Relaxed point defects in Be2Ge2As3P (C2)

Each is one defect in a periodic cell, named by the atoms that it adds and removes. Nearby atoms may have rearranged, and its site needn't be the most stable one. Unless it was free, the lattice is the bulk crystal's, which may come from another functional.

Ga in place of one As atom (As17Be12GaGe12P6, charge -2), relaxed in r2SCAN:
48
Lattice="-3.6185 8.026 -4.7777 3.6185 8.026 4.7777 4.7479 0 -9.5715" pbc="T T T"
As 2.243 6.661 -10.622
As 2.266 11.951 -10.615
Be 0.513 8.034 -10.23
Be 2.908 5.396 -8.907
Be 2.981 10.689 -8.909
As 1.227 9.323 -8.51
Ge 5.284 2.665 -7.856
Ge 5.322 7.916 -7.754
Ge 5.362 13.291 -7.772
P 3.563 1.159 -7.175
P 3.529 6.5 -7.19
P 3.598 11.866 -7.19
Ge 1.805 2.59 -6.621
Ge 1.796 7.959 -6.578
Ge 1.803 13.262 -6.602
As 5.913 9.306 -5.872
As -0.1 6.626 -5.832
As -0.122 12.001 -5.819
Be 4.154 5.32 -5.453
Be 4.184 10.689 -5.457
Be -1.827 8.019 -5.443
As 2.371 4.102 -4.788
As 2.372 9.515 -4.79
As 2.372 14.796 -4.789
Be 0.589 5.322 -4.122
Be 6.571 8.018 -4.135
Be 0.56 10.689 -4.122
As 4.866 12.001 -3.759
As 4.843 6.626 -3.746
As -1.168 9.306 -3.705
Ge 2.941 2.589 -2.956
Ge 2.947 7.961 -3.001
Ge 2.939 13.262 -2.976
P 1.181 1.16 -2.403
P 1.216 6.501 -2.386
P 1.147 11.863 -2.387
Ge -0.578 7.915 -1.823
Ge -0.617 13.29 -1.806
Ge -0.54 2.665 -1.722
As 3.518 9.324 -1.067
Be 1.835 5.396 -0.669
Be 1.763 10.687 -0.667
Ga -0.002 4.282 -0.003
As -0.003 9.429 -0.003
As -0.002 14.812 -0.004
Be 4.231 8.034 0.652
As 2.5 6.661 1.046
As 2.479 11.951 1.038

Ga in place of one As atom (As17Be12GaGe12P6, charge +2), loosely relaxed in r2SCAN:
48
Lattice="-3.6185 8.026 -4.7777 3.6185 8.026 4.7777 4.7479 0 -9.5715" pbc="T T T"
As 2.268 11.928 -10.672
As 2.265 6.657 -10.618
Be 0.557 8.047 -10.235
As 4.702 4.137 -9.581
As 4.755 9.446 -9.56
As 4.747 14.831 -9.552
Be 2.944 5.409 -8.908
Be 2.97 10.706 -8.927
As 1.231 9.326 -8.53
Ge 5.291 2.579 -7.863
Ge 5.328 7.964 -7.746
Ge 5.332 13.318 -7.749
P 3.548 1.147 -7.184
P 3.568 6.514 -7.176
P 3.556 11.86 -7.189
Ge 1.794 2.608 -6.604
Ge 1.805 7.967 -6.622
Ge 1.816 13.309 -6.587
As -0.067 6.681 -5.754
As 5.875 9.309 -5.819
As -0.11 11.974 -5.819
Be -1.92 7.936 -5.698
Be 4.14 5.351 -5.46
Be 4.163 10.751 -5.44
As 2.375 4.118 -4.799
As 2.391 9.406 -4.771
As 2.374 14.823 -4.777
Be 0.809 10.839 -4.232
Be 0.591 5.353 -4.066
Be 6.564 8.034 -4.115
Ga -1.048 9.256 -3.755
As 4.863 6.603 -3.75
As 4.852 12.014 -3.73
Ge 2.962 2.612 -2.989
Ge 2.938 13.325 -2.952
Ge 2.969 7.912 -2.944
P 1.154 1.22 -2.443
P 1.161 11.847 -2.371
P 1.228 6.459 -2.337
Ge -0.622 2.627 -1.805
Ge -0.513 7.931 -1.816
Ge -0.611 13.306 -1.817
As 3.509 9.322 -1.067
Be 1.797 5.336 -0.617
Be 1.769 10.699 -0.646
Be 4.195 8.034 0.627
As 2.463 11.995 1.043
As 2.476 6.653 1.061

Ga in place of one As atom (As17Be12GaGe12P6, charge +1, atomic moments summing to 0.6 μB), loosely relaxed in r2SCAN:
48
Lattice="-3.6185 8.026 -4.7777 3.6185 8.026 4.7777 4.7479 0 -9.5715" pbc="T T T"
As 2.3 6.618 -10.633
As 2.297 11.971 -10.555
Be 0.541 8.027 -10.204
Be 2.98 10.689 -8.872
Be 2.864 5.504 -8.826
As 1.311 3.938 -8.517
As 1.238 9.308 -8.505
Ge 5.341 7.97 -7.753
Ge 5.327 13.272 -7.77
Ge 5.317 2.639 -7.707
P 3.572 1.135 -7.162
P 3.553 11.861 -7.15
P 3.584 6.529 -7.141
Ge 1.822 2.573 -6.576
Ge 1.785 7.963 -6.576
Ge 1.776 13.302 -6.589
As -0.093 6.637 -5.828
As 5.915 9.327 -5.835
Be 4.178 5.335 -5.427
Be -1.85 8.032 -5.43
Be 4.188 10.705 -5.441
As 2.378 4.104 -4.783
As 2.378 9.491 -4.784
As 2.378 14.799 -4.782
Be 0.579 5.334 -4.138
Be 6.606 8.032 -4.134
Be 0.569 10.704 -4.123
As 4.849 6.637 -3.737
As -1.159 9.328 -3.73
Ge 2.934 2.575 -2.988
Ge 2.97 7.964 -2.991
Ge 2.981 13.301 -2.976
P 1.185 1.135 -2.402
P 1.174 6.528 -2.424
P 1.204 11.86 -2.414
Ge -0.562 2.638 -1.857
Ge -0.584 7.969 -1.814
Ge -0.57 13.271 -1.794
As 3.518 9.307 -1.06
As 3.447 3.939 -1.047
Be 1.895 5.505 -0.739
Be 1.777 10.689 -0.693
Ga 0.006 4.108 0.003
As 0.004 9.463 0.003
As 0.004 14.802 0.004
Be 4.216 8.028 0.64
As 2.459 11.971 0.99
As 2.458 6.618 1.069

Ga in place of one As atom (As17Be12GaGe12P6), loosely relaxed in r2SCAN:
48
Lattice="-3.6185 8.026 -4.7777 3.6185 8.026 4.7777 4.7479 0 -9.5715" pbc="T T T"
As 2.281 6.68 -10.605
Be 0.553 8.049 -10.236
As 4.721 4.147 -9.54
As 4.744 9.465 -9.543
Be 2.958 5.381 -8.92
Be 2.965 10.724 -8.91
As 1.224 9.332 -8.518
Ge 5.328 7.959 -7.751
Ge 5.393 2.624 -7.75
Ge 5.342 13.332 -7.731
P 3.568 1.214 -7.156
P 3.559 6.528 -7.168
P 3.558 11.875 -7.169
Ge 1.788 2.612 -6.592
Ge 1.774 7.937 -6.62
Ge 1.794 13.3 -6.586
As -0.111 6.611 -5.857
As 5.867 4.013 -5.81
As 5.893 9.306 -5.82
As -0.131 11.964 -5.811
Be -1.801 7.999 -5.637
Be 4.172 10.697 -5.455
Be 4.148 5.382 -5.423
As 2.366 4.143 -4.78
As 2.367 9.414 -4.78
As 2.371 14.815 -4.786
Be 0.796 10.822 -4.205
Be 0.582 5.361 -4.095
Be 6.614 8.058 -4.092
Ga -1.259 9.161 -3.828
As 4.847 11.979 -3.759
As 4.864 6.658 -3.716
Ge 2.942 2.601 -2.99
Ge 2.966 13.272 -3.001
Ge 2.954 7.93 -2.941
P 1.15 1.189 -2.465
P 1.149 11.851 -2.375
P 1.207 6.492 -2.345
Ge -0.591 2.619 -1.777
Ge -0.533 7.997 -1.838
Ge -0.595 13.332 -1.782
As 3.502 9.345 -1.063
Be 1.774 5.334 -0.621
Be 1.761 10.705 -0.629
As 0.04 14.875 0.036
Be 4.188 8.038 0.612
As 2.476 6.653 1.059
As 2.466 12.005 1.069

Ga in place of one As atom (As17Be12GaGe12P6, charge -1, atomic moments summing to 0.6 μB), loosely relaxed in r2SCAN:
48
Lattice="-3.6185 8.026 -4.7777 3.6185 8.026 4.7777 4.7479 0 -9.5715" pbc="T T T"
As 2.285 6.673 -10.604
Be 0.534 8.03 -10.23
As 4.733 9.45 -9.558
As 4.722 4.134 -9.544
Be 2.951 5.366 -8.92
Be 2.961 10.716 -8.918
As 1.222 9.328 -8.518
Ge 5.381 2.565 -7.773
Ge 5.325 7.961 -7.751
Ge 5.332 13.332 -7.737
P 3.546 1.194 -7.16
P 3.55 6.529 -7.174
P 3.561 11.877 -7.179
Ge 1.772 2.59 -6.589
Ge 1.775 7.951 -6.603
Ge 1.785 13.302 -6.603
As 5.85 3.983 -5.836
As -0.115 6.636 -5.842
As 5.905 9.321 -5.83
As -0.1 11.973 -5.818
Be -1.834 8.003 -5.579
Be 4.178 10.695 -5.456
Be 4.142 5.368 -5.435
As 2.356 4.131 -4.785
As 2.396 9.453 -4.795
As 2.362 14.816 -4.784
Be 0.698 10.74 -4.175
Be 0.583 5.361 -4.099
Be 6.597 8.044 -4.107
Ga -1.141 9.271 -3.853
As 4.851 6.663 -3.737
As 4.845 11.983 -3.744
Ge 2.944 2.6 -2.981
Ge 2.939 7.935 -2.967
Ge 2.953 13.279 -2.982
P 1.158 1.181 -2.452
P 1.159 11.854 -2.391
P 1.197 6.495 -2.348
Ge -0.568 7.999 -1.874
Ge -0.581 2.62 -1.796
Ge -0.608 13.3 -1.783
As 3.481 9.329 -1.062
Be 1.779 5.322 -0.633
Be 1.747 10.7 -0.641
As 0.024 14.854 0.011
Be 4.18 8.027 0.621
As 2.464 6.64 1.063
As 2.46 12.009 1.055
